Relaxed structures: R-3 Mo3Te4(10-11) on Pm-3m LaB6(111)

3 cells of Mo3Te4(10-11) on 5 of LaB6(111), with [1-210] along [1-21]; the film is strained by −0.6% and −1.1% in the plane and +0.5% along its normal. The learned potential PET-MAD placed the film on the substrate, for up to three pairs of terminations. DFT then relaxed up to 6 Å on each side of the interface, with the rest of the substrate held and the rest of the film rigid, and the same atoms of each slab alone.

The interface (150 B, 25 La, 36 Mo and 48 Te atoms), relaxed in r2SCAN+rVV10:
259
Lattice="0 10.16 0 -14.6647 -5.08 0 0 0 38.4" pbc="T T F"
B -13.856 -4.615 6.913
B -11.729 -0.931 6.915
B -5.863 -0.931 6.915
B -12.537 0.463 6.918
B -10.923 0.465 6.913
B -6.671 0.463 6.918
B -5.057 0.465 6.913
B -0.806 0.463 6.918
B -14.662 4.149 6.915
B -8.796 4.149 6.915
B -2.93 4.149 6.915
B -9.604 5.543 6.918
B -7.99 5.545 6.913
B -3.738 5.543 6.918
B -2.124 5.545 6.913
La -8.806 -1.695 7.323
La -11.739 3.385 7.323
La -5.873 3.385 7.323
La -0.007 3.384 7.323
La -2.94 8.465 7.323
B -12.593 -3.883 7.644
B -11.731 -2.394 7.64
B -13.801 1.196 7.645
B -9.66 1.197 7.644
B -7.935 1.196 7.645
B -3.794 1.197 7.644
B -2.069 1.196 7.645
B -8.798 2.686 7.64
B -2.932 2.686 7.64
B -10.868 6.276 7.645
B -6.727 6.277 7.644
B -5.002 6.276 7.645
B -0.861 6.277 7.644
B -5.865 7.766 7.64
B 0.001 7.766 7.64
B -12.601 -2.884 9.123
B -10.864 -2.885 9.125
B -8.799 0.692 9.127
B -2.933 0.692 9.127
B -13.797 2.195 9.125
B -9.668 2.196 9.123
B -7.931 2.195 9.125
B -3.802 2.196 9.123
B -2.065 2.195 9.125
B -11.732 5.772 9.127
B -5.866 5.772 9.127
B 0 5.772 9.127
B -6.735 7.276 9.123
B -4.998 7.275 9.125
B -0.869 7.276 9.123
La -11.729 -0.006 9.681
La -5.863 -0.006 9.681
La -14.662 5.074 9.681
La -8.796 5.074 9.681
La -2.93 5.074 9.681
B -13.786 -2.2 10.1
B -9.68 -2.2 10.101
B -7.92 -2.2 10.1
B -8.801 -0.676 10.102
B -2.935 -0.676 10.102
B -12.613 2.88 10.101
B -10.853 2.88 10.1
B -6.747 2.88 10.101
B -4.987 2.88 10.1
B -0.881 2.88 10.101
B -11.734 4.404 10.102
B -5.868 4.404 10.102
B -0.002 4.404 10.102
B -3.814 7.96 10.101
B -2.054 7.96 10.1
B -8.799 -2.71 11.545
B -13.784 -1.185 11.545
B -9.679 -1.185 11.545
B -7.918 -1.185 11.545
B -3.814 -1.185 11.545
B -11.732 2.37 11.545
B -5.866 2.37 11.545
B 0 2.37 11.545
B -12.612 3.895 11.545
B -10.851 3.895 11.545
B -6.746 3.895 11.545
B -4.985 3.895 11.545
B -0.881 3.895 11.545
B -2.933 7.45 11.545
B -2.052 8.975 11.545
La -11.732 -3.387 12.024
La -8.799 1.693 12.024
La -2.933 1.693 12.024
La -5.866 6.773 12.024
La 0 6.773 12.024
B -14.659 -4.061 12.537
B -12.621 -0.514 12.527
B -10.859 -0.514 12.528
B -6.745 -0.489 12.504
B -4.984 -0.492 12.511
B -11.742 1.012 12.53
B -5.86 1.03 12.513
B -13.782 4.567 12.524
B -9.686 4.571 12.515
B -7.93 4.572 12.503
B -3.797 4.563 12.512
B -2.039 4.568 12.528
B -8.817 6.096 12.508
B -2.915 6.09 12.514
B -0.878 9.649 12.525
B -5.872 -0.986 13.935
B -6.75 0.529 13.943
B -8.794 4.071 13.945
B -7.921 5.596 13.92
B -3.8 5.586 13.933
B -13.774 -4.596 13.976
B -11.739 -1.047 13.963
B -12.631 0.493 13.979
B -10.863 0.503 13.972
B -4.98 0.524 13.955
B -0.873 0.491 13.977
B -2.923 4.053 13.969
B -9.678 5.581 13.964
B -2.049 5.588 13.971
B 0 9.123 13.953
La -8.808 -1.684 14.344
La -5.85 3.397 14.343
La -11.705 3.346 14.429
La -2.94 8.471 14.435
La -0.014 3.391 14.511
B -6.733 6.293 14.833
B -4.973 6.313 14.843
B -11.725 -2.421 14.946
B -9.688 1.204 14.941
B -7.926 1.216 14.915
B -8.801 2.732 14.921
B -5.873 7.815 14.854
B -12.6 -3.955 14.983
B -2.04 1.143 14.978
B -13.81 1.178 14.965
B -3.799 1.179 14.951
B -2.903 2.689 14.952
B -10.848 6.212 14.977
B -0.902 6.269 14.974
B -0.022 7.785 14.955
B -5.86 5.777 16.236
B -6.727 7.283 16.298
B -4.997 7.311 16.277
B -12.6 -2.907 16.414
B -10.852 -2.902 16.404
B -8.799 0.722 16.378
B -2.957 0.654 16.438
B -13.777 2.223 16.41
B -7.916 2.22 16.368
B -3.781 2.183 16.407
B -2.043 2.186 16.421
B -9.66 2.259 16.368
B -0.034 5.779 16.435
B -0.918 7.305 16.438
B -11.704 5.739 16.488
La -11.804 -0.136 16.812
La -5.935 0.04 16.839
La -14.571 4.973 16.762
La -2.973 5.037 16.89
La -8.678 5.168 16.875
B -5.784 4.337 16.982
B -9.59 -2.161 17.124
B -7.984 -2.157 17.068
B -8.789 -0.755 17.095
B -5.023 2.945 17.112
B -13.809 -2.112 17.213
B -6.651 2.939 17.167
B -12.516 2.961 17.175
B -14.656 -0.709 17.297
B -0.811 2.872 17.344
B -3.083 -0.745 17.351
B -10.817 2.91 17.416
B -3.898 7.961 17.353
B -2.19 7.963 17.37
B -11.7 4.375 17.504
Te -10.579 1.334 19.231
Te -5.318 6.426 19.17
Te -0.934 1.282 19.315
Mo -14.607 -1.286 19.602
Te -7.188 3.32 19.64
Te -11.929 -1.837 19.77
Te -1.891 8.187 19.824
Mo -4.608 -1.19 19.938
Mo -9.842 3.904 19.949
Te -7.299 -0.472 20.008
Te -12.502 4.542 20.104
Te -2.57 4.494 20.113
Te -13.975 1.2 20.604
Te -9.101 6.449 20.679
Te -4.222 1.373 20.787
Mo -13.695 -3.341 21.232
Mo -8.794 1.764 21.194
Mo -3.752 6.792 21.269
Mo -6.405 7.48 21.421
Mo -11.481 2.385 21.479
Mo -1.668 2.363 21.565
Mo -8.138 4.194 22.041
Mo -12.973 -0.914 22.076
Mo -3.125 -0.873 22.101
Mo -5.74 -0.278 22.299
Mo -10.706 4.839 22.302
Mo -0.882 4.786 22.299
Te -10.378 0.113 22.727
Te -5.469 5.176 22.731
Te -0.558 0.096 22.806
Te -7.176 1.941 23.448
Te -12.031 -3.121 23.493
Te -2.191 7.032 23.548
Mo -14.658 -2.424 23.623
Mo -9.801 2.667 23.595
Mo -4.836 7.719 23.596
Te -7.494 -1.832 23.775
Te -12.447 3.277 23.85
Te -2.646 3.298 23.89
Te -13.84 0.095 24.486
Te -4.063 0.095 24.486
Te -8.951 5.175 24.486
Te -10.028 1.484 26.177
Te -0.252 1.484 26.177
Te -5.14 6.564 26.177
Te -11.432 -1.741 26.842
Te -6.544 3.339 26.842
Te -1.655 8.419 26.842
Mo -14.078 -1.086 27.05
Mo -4.302 -1.086 27.05
Te -6.937 -0.386 27.145
Mo -9.19 3.994 27.05
Te -11.825 4.694 27.145
Te -2.048 4.694 27.145
Te -13.543 1.472 27.993
Te -3.766 1.472 27.993
Te -8.655 6.551 27.993
Mo -13.163 -3.256 28.319
Mo -8.274 1.824 28.319
Mo -3.386 6.904 28.319
Mo -10.942 2.471 28.559
Mo -1.165 2.471 28.559
Mo -6.054 7.551 28.559
Mo -12.512 -0.831 29.18
Mo -2.736 -0.831 29.18
Mo -7.624 4.249 29.18
Mo -5.36 -0.21 29.463
Mo -10.248 4.87 29.463
Mo -0.472 4.87 29.463
Te -9.913 0.147 29.801
Te -0.137 0.147 29.801
Te -5.025 5.227 29.801
Mo -14.259 -2.383 30.636
Mo -9.37 2.697 30.636
Mo -4.482 7.777 30.636
Te -11.592 -3.069 30.676
Te -6.704 2.011 30.676
Te -1.815 7.091 30.676
Te -7.095 -1.772 30.962
Te -11.984 3.308 30.962
Te -2.207 3.308 30.962
Te -13.421 0.009 31.622
Te -3.644 0.009 31.622
Te -8.533 5.09 31.622

The strained slab of R-3 Mo3Te4(10-11) alone (36 Mo and 48 Te atoms), relaxed in r2SCAN+rVV10:
84
Lattice="0 10.16 0 -14.6647 -5.08 0 0 0 25.6" pbc="T T F"
Te -10.356 1.693 6.523
Te -0.58 1.693 6.523
Te -5.468 6.773 6.523
Te -11.857 -1.529 7.16
Te -6.969 3.551 7.161
Te -2.081 8.631 7.161
Mo -14.471 -0.973 7.477
Mo -4.694 -0.973 7.477
Te -7.327 -0.255 7.495
Mo -9.582 4.107 7.477
Te -12.215 4.825 7.495
Te -2.439 4.825 7.495
Te -13.89 1.585 8.231
Te -4.114 1.585 8.232
Te -9.002 6.665 8.232
Mo -13.527 -3.119 8.699
Mo -8.639 1.962 8.698
Mo -3.75 7.042 8.698
Mo -11.277 2.568 8.948
Mo -1.501 2.568 8.948
Mo -6.389 7.648 8.948
Mo -12.867 -0.68 9.561
Mo -3.091 -0.679 9.561
Mo -7.979 4.401 9.561
Mo -5.729 -0.044 9.794
Mo -10.618 5.036 9.795
Mo -0.841 5.036 9.795
Te -10.267 0.314 10.169
Te -0.491 0.314 10.169
Te -5.379 5.394 10.169
Te -11.933 -2.903 10.966
Te -7.045 2.177 10.966
Te -2.157 7.257 10.966
Mo -14.572 -2.202 11.083
Mo -9.684 2.878 11.083
Mo -4.796 7.958 11.083
Te -7.453 -1.574 11.28
Te -12.341 3.506 11.28
Te -2.565 3.506 11.28
Te -13.763 0.314 11.949
Te -3.986 0.314 11.949
Te -8.874 5.394 11.949
Te -9.951 1.703 13.64
Te -0.175 1.703 13.64
Te -5.063 6.783 13.64
Te -11.355 -1.521 14.304
Te -6.467 3.559 14.304
Te -1.578 8.639 14.304
Mo -14.001 -0.867 14.513
Mo -4.225 -0.867 14.513
Mo -9.113 4.214 14.513
Te -6.859 -0.167 14.607
Te -11.748 4.913 14.607
Te -1.971 4.913 14.607
Te -13.466 1.691 15.455
Te -3.689 1.691 15.455
Te -8.578 6.771 15.455
Mo -13.086 -3.036 15.781
Mo -8.197 2.044 15.781
Mo -3.309 7.124 15.781
Mo -10.865 2.69 16.021
Mo -1.089 2.69 16.021
Mo -5.977 7.77 16.021
Mo -12.435 -0.612 16.642
Mo -2.659 -0.612 16.642
Mo -7.547 4.468 16.642
Mo -5.283 0.009 16.926
Mo -10.171 5.089 16.926
Mo -0.395 5.089 16.926
Te -9.836 0.366 17.263
Te -0.06 0.366 17.263
Te -4.948 5.446 17.263
Te -11.515 -2.849 18.139
Mo -14.182 -2.163 18.098
Te -6.627 2.231 18.139
Mo -9.293 2.917 18.098
Te -1.738 7.311 18.139
Mo -4.405 7.997 18.098
Te -7.018 -1.552 18.424
Te -11.906 3.528 18.424
Te -2.13 3.527 18.424
Te -13.344 0.229 19.085
Te -3.567 0.229 19.085
Te -8.456 5.309 19.085
